Relaxed surfaces of BiNbO4 (Pnna)

Miller indices refer to the conventional cell with roughly a = 5.7 Å, b = 11.7 Å, c = 5.0 Å. A slab's termination, or an adsorbate's site, needn't be the most stable one. Unless it was free, the lattice is the bulk crystal's, which may come from another functional.

A (121) slab (16 Bi, 16 Nb and 64 O atoms), relaxed in r2SCAN:
96
Lattice="7.6005 0 0 -0.9774 13.9389 0 0 0 28.3124" pbc="T T F"
O 2.611 1.454 7.735
O 5.978 8.295 8.111
O 2.88 6.232 8.38
O 4.082 13.48 8.583
O 0.271 0.281 8.923
O 6.183 2.694 8.884
O 1.842 9.144 8.884
Bi 3.773 4.554 9.232
Nb 2.328 0.903 9.335
Nb 6.191 0.859 9.358
Bi -0.045 4.265 9.42
O 5.669 5.482 9.409
Bi 3.431 11.736 9.518
O 0.37 6.78 9.648
Nb 2.153 7.549 9.601
Bi -0.217 10.988 9.607
Nb 6.018 7.544 9.658
O 1.502 12.839 9.789
O 3.963 1.517 10.184
O 1.299 2.334 10.246
O 4.165 7.797 10.253
O 5.592 11.83 10.476
O 6.747 9.154 10.601
O 2.787 5.387 10.972
O 6.334 0.69 11.206
O 7.254 3.97 11.503
O 1.937 8.105 11.543
O 0.816 10.903 11.509
O 3.346 12.224 11.634
O 6.344 6.869 11.953
Bi 0.728 2.101 12.289
O 2.666 0.552 12.354
Nb 1.505 12.598 12.396
Nb 5.348 12.582 12.371
Bi 4.422 1.849 12.451
Bi 3.89 8.653 12.537
Bi 0.268 8.978 12.516
O -0.413 13.068 12.46
O 2.522 3.203 12.715
O 4.805 4.537 12.658
Nb 2.775 5.151 12.866
Nb 6.492 5.302 12.87
O 0.996 5.54 13.248
O 5.461 11.034 13.354
O 4.479 13.797 13.502
O 3.558 6.831 13.553
O 2.241 9.603 13.666
O 1.693 12.231 14.147
O 6.885 3.419 14.165
O 6.337 6.048 14.647
O 4.099 1.854 14.81
O 5.02 8.819 14.76
O 3.117 4.616 14.959
O -0.018 10.11 15.065
Nb 2.086 10.349 15.442
Nb 5.803 10.499 15.447
O 6.056 12.447 15.597
O 3.773 11.113 15.654
Bi 0.709 6.672 15.796
Bi 4.688 6.998 15.776
O 1.39 2.582 15.853
Nb 3.23 3.068 15.941
Nb 7.073 3.053 15.916
Bi 4.156 13.801 15.861
O 6.889 1.159 15.958
Bi 0.249 13.55 16.023
O 2.234 8.781 16.359
O 5.232 3.427 16.679
O 0.161 4.747 16.803
O 6.641 7.546 16.77
O 1.323 11.681 16.809
O 3.221 1.022 17.106
O 5.791 10.263 17.341
O 1.831 6.497 17.711
O 2.985 3.82 17.836
O 5.592 0.194 18.129
O 4.413 7.853 18.06
O -0.322 13.316 18.066
O 7.076 2.811 18.523
Bi 1.195 4.663 18.706
Nb 2.56 8.106 18.654
Nb 6.425 8.102 18.712
O 0.608 8.87 18.664
Bi 5.147 3.915 18.795
O 2.909 10.168 18.903
Bi 1.022 11.385 18.892
Nb 7.227 0.808 18.978
Nb 3.364 0.853 18.954
Bi 4.805 11.097 19.08
O 1.684 1.431 19.39
O 6.736 6.506 19.428
O 2.395 12.956 19.428
O 4.496 2.17 19.729
O 5.698 9.418 19.932
O 2.6 7.356 20.201
O 6.945 0.258 20.577

A (100) slab (16 Bi, 16 Nb and 64 O atoms), relaxed in r2SCAN:
96
Lattice="10.0338 0 0 0 11.7252 0 0 0 25.2553" pbc="T T F"
O 0.594 10.22 7.117
O 5.611 10.22 7.117
O 2.122 7.745 7.432
O 7.139 7.745 7.432
O 0.068 3.305 7.586
O 5.084 3.305 7.586
Bi 3.833 0.208 7.971
Bi 8.85 0.208 7.971
O 2.423 1.778 8.046
O 7.44 1.778 8.046
Bi 3.38 6.275 8.227
Bi 8.397 6.275 8.227
Nb 1.234 9.155 8.35
Nb 6.251 9.155 8.35
Nb 1.154 2.912 8.881
Nb 6.171 2.912 8.881
O 4.794 7.913 8.913
O 9.811 7.913 8.913
O 2.755 10.189 9.066
O 7.772 10.189 9.066
O 2.005 4.739 9.188
O 7.022 4.739 9.188
O 0.142 1.054 9.393
O 5.159 1.054 9.393
O 0.213 10.094 10.045
O 5.23 10.094 10.045
O 2.737 7.164 10.126
O 7.753 7.164 10.126
O 0.003 3.52 10.527
O 5.02 3.52 10.527
O 2.435 2.257 10.712
O 7.452 2.257 10.712
Nb 3.912 8.77 10.654
Nb 8.929 8.77 10.654
Bi 1.194 0.052 11.105
Bi 6.211 0.052 11.105
Bi 1.43 5.692 11.188
Bi 6.447 5.692 11.188
Nb 3.796 2.846 11.763
Nb 8.813 2.846 11.763
O 0.051 7.941 11.795
O 5.068 7.941 11.795
O 2.658 9.46 11.823
O 7.674 9.46 11.823
O 4.624 1.081 12.16
O 9.641 1.081 12.16
O 2.998 4.632 12.19
O 8.015 4.632 12.19
O 0.492 10.495 13.03
O 5.508 10.495 13.03
O 2.118 6.945 13.057
O 7.135 6.945 13.057
O 2.557 2.077 13.423
O 7.574 2.077 13.423
O 0.147 3.595 13.395
O 5.164 3.595 13.395
Nb 1.288 8.709 13.455
Nb 6.305 8.709 13.455
Bi 3.938 11.553 14.031
Bi 8.955 11.553 14.031
Bi 3.702 5.913 14.113
Bi 8.719 5.913 14.113
O 4.944 8.119 14.505
O 9.961 8.119 14.505
Nb 1.402 2.906 14.565
Nb 6.419 2.906 14.565
O 2.512 9.382 14.692
O 7.529 9.382 14.692
O 0.227 1.301 15.093
O 5.243 1.301 15.093
O 2.721 4.23 15.173
O 7.738 4.23 15.173
O 2.65 6.914 15.824
O 7.667 6.914 15.824
O 4.514 10.6 16.031
O 9.531 10.6 16.031
O 0.247 4.322 16.153
O 5.264 4.322 16.153
O 2.287 2.047 16.304
O 7.303 2.047 16.304
Nb 3.663 8.772 16.338
Nb 8.68 8.772 16.338
Nb 3.743 3.289 16.868
Nb 8.76 3.289 16.868
Bi 0.872 0.409 16.991
Bi 5.889 0.409 16.991
Bi 1.325 6.067 17.247
Bi 6.342 6.067 17.247
O 4.932 7.637 17.171
O 9.949 7.637 17.171
O 2.577 9.164 17.634
O 7.594 9.164 17.634
O 4.631 1.879 17.787
O 9.648 1.879 17.787
O 3.103 4.354 18.1
O 8.12 4.354 18.1
